Relaxed structures: Fm-3m Co(111) on P63mc KSnAs(10-10)

10 cells of Co(111) on 1 of KSnAs(10-10), with [1-21] along [1-210]; the film is strained by +2.5% and −4.0% in the plane and +0.8% along its normal. The learned potential PET-MAD placed the film on the substrate, for up to three pairs of terminations. DFT then relaxed up to 6 Å on each side of the interface, with the rest of the substrate held and the rest of the film rigid, and the same atoms of each slab alone.

The interface (As14Co60K14Sn14), relaxed in r2SCAN+rVV10:
102
Lattice="4.1196 0 0 0 12.6898 0 0 0 50.4" pbc="T T F"
K 4.107 0.614 7.736
Sn 2.026 10.263 7.695
As 4.087 8.611 8.039
K 2.038 6.089 8.873
As 2.05 2.591 9.109
Sn 4.11 3.635 10.439
Sn 0.011 9.981 10.432
K 2.061 0.163 11.412
As 2.068 8.62 11.609
As 0 2.267 12.794
K 0 6.35 12.794
Sn 2.06 3.588 13.983
Sn 2.06 9.933 13.983
K 0 0.005 15.173
As 0 8.612 15.173
As 2.06 2.267 16.362
K 2.06 6.35 16.362
Sn 0 3.588 17.551
Sn 0 9.933 17.551
K 2.06 0.005 18.74
As 2.06 8.612 18.74
As 0 2.267 19.93
K 0 6.35 19.93
Sn 2.06 3.588 21.119
Sn 2.06 9.933 21.119
K 0 0.005 22.308
As 0 8.612 22.308
As 2.06 2.267 23.497
K 2.06 6.35 23.497
Sn 0 3.588 24.686
Sn 0 9.933 24.686
K 2.06 0.005 25.876
As 2.06 8.612 25.876
K 0.095 6.269 26.902
As 0.093 2.21 27.041
Sn 1.09 10.372 27.924
Sn 2.161 3.643 28.065
K 3.383 0.182 29.588
K 2.894 7.916 29.583
Sn 0.546 5.258 30.427
As 1.551 2.639 30.651
As 1.109 10.231 30.691
Co 3.141 10.241 32.374
Co 3.173 2.638 32.478
Co 1.106 1.332 32.563
Co 1.115 3.923 32.612
Co 3.146 5.22 32.561
Co 1.118 6.48 32.615
Co 1.1 8.893 32.572
Co 1.093 11.595 32.567
Co 3.162 0.1 32.682
Co 3.174 7.688 32.678
Co 0.515 10.248 34.527
Co 0.515 0.102 34.598
Co 2.582 1.386 34.555
Co 0.518 2.633 34.569
Co 2.588 3.892 34.558
Co 0.51 5.172 34.574
Co 2.574 6.446 34.612
Co 0.509 7.721 34.627
Co 2.58 8.997 34.556
Co 2.579 11.502 34.554
Co 1.97 0.097 36.594
Co 4.024 1.369 36.605
Co 1.964 2.635 36.597
Co 4.023 3.901 36.602
Co 1.965 5.166 36.601
Co 4.028 6.438 36.615
Co 1.966 7.719 36.609
Co 4.021 8.991 36.6
Co 1.959 10.251 36.596
Co 4.024 11.514 36.594
Co 3.436 0.098 38.629
Co 1.377 1.367 38.629
Co 3.436 2.636 38.629
Co 1.377 3.905 38.629
Co 3.436 5.174 38.629
Co 1.377 6.443 38.629
Co 3.436 7.712 38.629
Co 1.377 8.981 38.629
Co 3.436 10.25 38.629
Co 1.377 11.519 38.629
Co 0.69 0.098 40.667
Co 2.75 1.367 40.667
Co 0.69 2.636 40.667
Co 2.75 3.905 40.667
Co 0.69 5.174 40.667
Co 2.75 6.443 40.667
Co 0.69 7.712 40.667
Co 2.75 8.981 40.667
Co 0.69 10.25 40.667
Co 2.75 11.519 40.667
Co 2.063 0.098 42.706
Co 0.003 1.367 42.706
Co 2.063 2.636 42.706
Co 0.003 3.905 42.706
Co 2.063 5.174 42.706
Co 0.003 6.443 42.706
Co 2.063 7.712 42.706
Co 0.003 8.981 42.706
Co 2.063 10.25 42.706
Co 0.003 11.519 42.706

The strained slab of Fm-3m Co(111) alone (Co60), relaxed in r2SCAN+rVV10:
60
Lattice="4.1196 0 0 0 12.6898 0 0 0 24" pbc="T T F"
Co 3.175 0.096 6.984
Co 1.116 1.365 6.984
Co 3.175 2.634 6.984
Co 1.116 3.903 6.984
Co 3.175 5.172 6.984
Co 1.116 6.441 6.984
Co 3.175 7.71 6.984
Co 1.116 8.979 6.984
Co 3.175 10.248 6.984
Co 1.116 11.517 6.984
Co 0.465 0.096 8.947
Co 2.525 1.365 8.947
Co 0.465 2.634 8.947
Co 2.525 3.903 8.947
Co 0.465 5.172 8.947
Co 2.525 6.441 8.947
Co 0.465 7.71 8.947
Co 2.525 8.979 8.947
Co 0.465 10.248 8.947
Co 2.525 11.517 8.947
Co 1.871 0.096 10.992
Co 3.93 1.365 10.992
Co 1.871 2.634 10.992
Co 3.93 3.903 10.992
Co 1.871 5.172 10.992
Co 3.93 6.441 10.992
Co 1.871 7.71 10.992
Co 3.93 8.979 10.992
Co 1.871 10.248 10.992
Co 3.93 11.517 10.992
Co 3.277 0.096 13.019
Co 1.217 1.365 13.019
Co 3.277 2.634 13.019
Co 1.217 3.903 13.019
Co 3.277 5.172 13.019
Co 1.217 6.441 13.019
Co 3.277 7.71 13.019
Co 1.217 8.979 13.019
Co 3.277 10.248 13.019
Co 1.217 11.517 13.019
Co 0.53 0.096 15.058
Co 2.59 1.365 15.058
Co 0.53 2.634 15.058
Co 2.59 3.903 15.058
Co 0.53 5.172 15.058
Co 2.59 6.441 15.058
Co 0.53 7.71 15.058
Co 2.59 8.979 15.058
Co 0.53 10.248 15.058
Co 2.59 11.517 15.058
Co 1.903 0.096 17.096
Co 3.963 1.365 17.096
Co 1.903 2.634 17.096
Co 3.963 3.903 17.096
Co 1.903 5.172 17.096
Co 3.963 6.441 17.096
Co 1.903 7.71 17.096
Co 3.963 8.979 17.096
Co 1.903 10.248 17.096
Co 3.963 11.517 17.096
